Relaxed surfaces of YRh2 (Fd-3m)

Miller indices refer to the conventional cell with roughly a = 7.5 Å. A slab's termination, or an adsorbate's site, needn't be the most stable one. Unless it was free, the lattice is the bulk crystal's, which may come from another functional.

A (111) slab (16 Rh and 8 Y atoms), relaxed in RPBE:
24
Lattice="5.3759 0 0 0 9.3114 0 0 0 24.0789" pbc="T T F"
Rh 1.344 0.681 7.711
Y 4.032 1.924 8.235
Y 1.344 7.247 8.341
Rh 1.344 2.35 9.835
Rh 2.703 4.687 9.83
Rh 5.361 4.687 9.83
Rh 4.032 6.981 9.884
Rh 0.008 9.31 9.975
Rh 2.68 9.31 9.975
Y 4.032 2.342 11.485
Y 1.344 6.972 11.578
Rh 1.344 3.926 11.978
Rh 4.032 8.489 12.101
Y 4.032 5.443 12.501
Y 1.344 0.762 12.594
Rh 2.696 3.106 14.104
Rh 5.368 3.106 14.104
Rh 4.032 0.754 14.244
Rh 1.344 5.434 14.195
Rh 0.015 7.728 14.249
Rh 2.673 7.728 14.249
Y 4.032 5.168 15.738
Y 1.344 1.18 15.844
Rh 4.032 2.423 16.368

A (111) slab with H added as an adsorbate (1 H, 32 Rh and 16 Y atoms), relaxed in RPBE with the first 26 atoms held:
49
Lattice="5.3759 9.3114 0 -5.3759 9.3114 0 0 0 24.0789" pbc="T T F"
Rh -4.032 9.993 6.461
Rh 1.344 9.993 6.461
Y -1.344 11.235 6.985
Y 4.032 11.235 6.985
Y -4.032 7.247 7.091
Y 1.344 7.247 7.091
Rh 1.344 2.35 8.585
Rh -2.673 4.687 8.58
Rh -0.015 4.687 8.58
Rh 2.703 4.687 8.58
Rh -1.344 6.981 8.634
Rh 1.344 11.661 8.585
Rh -0.015 13.999 8.58
Rh -1.344 16.293 8.634
Rh -5.368 9.31 8.725
Rh -2.696 9.31 8.725
Rh 0.008 9.31 8.725
Rh 2.68 9.31 8.725
Y -1.344 2.342 10.235
Y -1.344 11.654 10.235
Y 1.344 6.972 10.328
Y 1.344 16.284 10.328
Rh 1.344 3.926 10.728
Rh 1.344 13.238 10.728
Rh -1.344 8.489 10.851
Rh 4.032 8.489 10.851
Y -1.342 5.444 11.27
Y -1.347 14.75 11.256
Y -4.023 10.068 11.382
Y 1.342 10.07 11.356
Rh 0.004 3.092 12.838
Rh 0.004 12.411 12.848
Rh -2.671 12.409 12.874
Rh 2.686 12.424 12.893
Rh 1.353 14.743 12.947
Rh 1.353 5.428 12.951
Rh -2.696 7.722 13
Rh 0.013 7.717 13.004
Rh 2.673 7.723 12.999
Rh -1.322 10.064 12.999
Rh 4.031 10.06 12.976
Rh 0.016 17.037 13.009
Y -1.298 5.098 14.524
Y -1.321 14.472 14.5
Y 1.419 10.508 14.615
Y -4.097 10.528 14.699
Rh -1.236 2.376 15.124
Rh -1.3 11.74 15.112
H -0.217 1.929 16.416

A (111) slab with H added as an adsorbate (1 H, 32 Rh and 16 Y atoms), relaxed in RPBE with the first 26 atoms held:
49
Lattice="5.3759 9.3114 0 -5.3759 9.3114 0 0 0 24.0789" pbc="T T F"
Rh -4.032 9.993 6.461
Rh 1.344 9.993 6.461
Y -1.344 11.235 6.985
Y 4.032 11.235 6.985
Y -4.032 7.247 7.091
Y 1.344 7.247 7.091
Rh 1.344 2.35 8.585
Rh -2.673 4.687 8.58
Rh -0.015 4.687 8.58
Rh 2.703 4.687 8.58
Rh -1.344 6.981 8.634
Rh 1.344 11.661 8.585
Rh -0.015 13.999 8.58
Rh -1.344 16.293 8.634
Rh -5.368 9.31 8.725
Rh -2.696 9.31 8.725
Rh 0.008 9.31 8.725
Rh 2.68 9.31 8.725
Y -1.344 2.342 10.235
Y -1.344 11.654 10.235
Y 1.344 6.972 10.328
Y 1.344 16.284 10.328
Rh 1.344 3.926 10.728
Rh 1.344 13.238 10.728
Rh -1.344 8.489 10.851
Rh 4.032 8.489 10.851
Y -1.344 5.44 11.258
Y -1.344 14.766 11.276
Y -4.045 10.063 11.38
Y 1.357 10.063 11.38
Rh -2.685 12.426 12.838
Rh -0.003 12.426 12.838
Rh -0.005 3.089 12.864
Rh 2.693 12.4 12.864
Rh 1.331 5.43 12.953
Rh -2.702 7.734 13.007
Rh 0.014 7.734 13.007
Rh 2.674 7.714 12.999
Rh -1.344 10.066 12.978
Rh 4.032 10.056 13.01
Rh 1.357 14.741 12.953
Rh 0.014 17.025 12.999
Y -1.344 5.142 14.511
Y -1.344 14.375 14.542
Y -3.884 10.574 14.666
Y 1.196 10.574 14.666
Rh -1.344 2.425 15.108
Rh -1.344 11.717 15.177
H -1.344 11.67 16.818

A (111) slab with H added as an adsorbate (1 H, 32 Rh and 16 Y atoms), relaxed in RPBE with the first 26 atoms held:
49
Lattice="5.3759 9.3114 0 -5.3759 9.3114 0 0 0 24.0789" pbc="T T F"
Rh -4.032 9.993 6.461
Rh 1.344 9.993 6.461
Y -1.344 11.235 6.985
Y 4.032 11.235 6.985
Y -4.032 7.247 7.091
Y 1.344 7.247 7.091
Rh 1.344 2.35 8.585
Rh -2.673 4.687 8.58
Rh -0.015 4.687 8.58
Rh 2.703 4.687 8.58
Rh -1.344 6.981 8.634
Rh 1.344 11.661 8.585
Rh -0.015 13.999 8.58
Rh -1.344 16.293 8.634
Rh -5.368 9.31 8.725
Rh -2.696 9.31 8.725
Rh 0.008 9.31 8.725
Rh 2.68 9.31 8.725
Y -1.344 2.342 10.235
Y -1.344 11.654 10.235
Y 1.344 6.972 10.328
Y 1.344 16.284 10.328
Rh 1.344 3.926 10.728
Rh 1.344 13.238 10.728
Rh -1.344 8.489 10.851
Rh 4.032 8.489 10.851
Y -1.342 5.443 11.249
Y -1.346 14.754 11.249
Y -4.032 10.075 11.342
Y 1.344 10.071 11.336
Rh -0.007 3.102 12.849
Rh -2.68 12.414 12.85
Rh -0.006 12.414 12.854
Rh 2.694 12.414 12.854
Rh 1.344 14.746 12.948
Rh 1.344 5.408 12.981
Rh -2.707 7.73 12.992
Rh -0.013 7.749 13.034
Rh 2.701 7.75 13.034
Rh -1.351 10.072 12.978
Rh 4.039 10.072 12.978
Rh 0.018 17.041 12.992
H 1.344 6.933 14.037
Y -1.356 5.154 14.489
Y -1.331 14.469 14.487
Y -4.033 10.482 14.592
Y 1.345 10.469 14.579
Rh -1.335 2.406 15.12
Rh -1.352 11.717 15.12

A (111) slab with CH3 added as an adsorbate (1 C, 3 H, 32 Rh and 16 Y atoms), relaxed in RPBE with the first 26 atoms held:
52
Lattice="5.3759 9.3114 0 -5.3759 9.3114 0 0 0 24.0789" pbc="T T F"
Rh -4.032 9.993 6.461
Rh 1.344 9.993 6.461
Y -1.344 11.235 6.985
Y 4.032 11.235 6.985
Y -4.032 7.247 7.091
Y 1.344 7.247 7.091
Rh 1.344 2.35 8.585
Rh -2.673 4.687 8.58
Rh -0.015 4.687 8.58
Rh 2.703 4.687 8.58
Rh -1.344 6.981 8.634
Rh 1.344 11.661 8.585
Rh -0.015 13.999 8.58
Rh -1.344 16.293 8.634
Rh -5.368 9.31 8.725
Rh -2.696 9.31 8.725
Rh 0.008 9.31 8.725
Rh 2.68 9.31 8.725
Y -1.344 2.342 10.235
Y -1.344 11.654 10.235
Y 1.344 6.972 10.328
Y 1.344 16.284 10.328
Rh 1.344 3.926 10.728
Rh 1.344 13.238 10.728
Rh -1.344 8.489 10.851
Rh 4.032 8.489 10.851
Y -1.348 5.439 11.255
Y -1.338 14.755 11.263
Y -4.033 10.068 11.357
Y 1.35 10.071 11.37
Rh 0.009 3.098 12.848
Rh 1.356 5.434 12.948
Rh -2.681 12.428 12.886
Rh 0.012 12.397 12.85
Rh 2.706 12.408 12.874
Rh -2.704 7.724 13
Rh 0.017 7.729 13.012
Rh 2.676 7.731 13.002
Rh -1.341 10.059 12.979
Rh 4.057 10.065 12.995
Rh 1.35 14.737 12.951
Rh 0.009 17.023 13
Y -1.317 5.163 14.498
Y -1.336 14.396 14.51
Y -3.934 10.533 14.617
Y 1.324 10.466 14.678
Rh -1.288 2.437 15.11
Rh -1.22 11.653 15.145
C -0.067 11.022 16.863
H -0.019 9.919 17.013
H 0.97 11.417 17.008
H -0.607 11.404 17.745

A (111) slab with CH3 added as an adsorbate (1 C, 3 H, 32 Rh and 16 Y atoms), relaxed in RPBE with the first 26 atoms held:
52
Lattice="5.3759 9.3114 0 -5.3759 9.3114 0 0 0 24.0789" pbc="T T F"
Rh -4.032 9.993 6.461
Rh 1.344 9.993 6.461
Y -1.344 11.235 6.985
Y 4.032 11.235 6.985
Y -4.032 7.247 7.091
Y 1.344 7.247 7.091
Rh 1.344 2.35 8.585
Rh -2.673 4.687 8.58
Rh -0.015 4.687 8.58
Rh 2.703 4.687 8.58
Rh -1.344 6.981 8.634
Rh 1.344 11.661 8.585
Rh -0.015 13.999 8.58
Rh -1.344 16.293 8.634
Rh -5.368 9.31 8.725
Rh -2.696 9.31 8.725
Rh 0.008 9.31 8.725
Rh 2.68 9.31 8.725
Y -1.344 2.342 10.235
Y -1.344 11.654 10.235
Y 1.344 6.972 10.328
Y 1.344 16.284 10.328
Rh 1.344 3.926 10.728
Rh 1.344 13.238 10.728
Rh -1.344 8.489 10.851
Rh 4.032 8.489 10.851
Y -1.344 5.44 11.258
Y -1.344 14.76 11.265
Y -4.039 10.067 11.362
Y 1.351 10.067 11.362
Rh -0.002 3.089 12.861
Rh -2.687 12.422 12.854
Rh -0.001 12.422 12.854
Rh 2.69 12.4 12.861
Rh 1.335 5.43 12.953
Rh -2.704 7.736 13.008
Rh 0.016 7.736 13.008
Rh 2.674 7.719 12.997
Rh -1.344 10.061 12.996
Rh 4.032 10.059 12.998
Rh 1.353 14.741 12.953
Rh 0.014 17.03 12.997
Y -1.344 5.138 14.509
Y -1.344 14.384 14.514
Y -3.908 10.534 14.628
Y 1.22 10.534 14.628
Rh -1.344 2.422 15.107
Rh -1.344 11.702 15.228
C -1.344 11.543 17.331
H -1.344 10.486 17.656
H -2.231 12.022 17.784
H -0.457 12.022 17.784
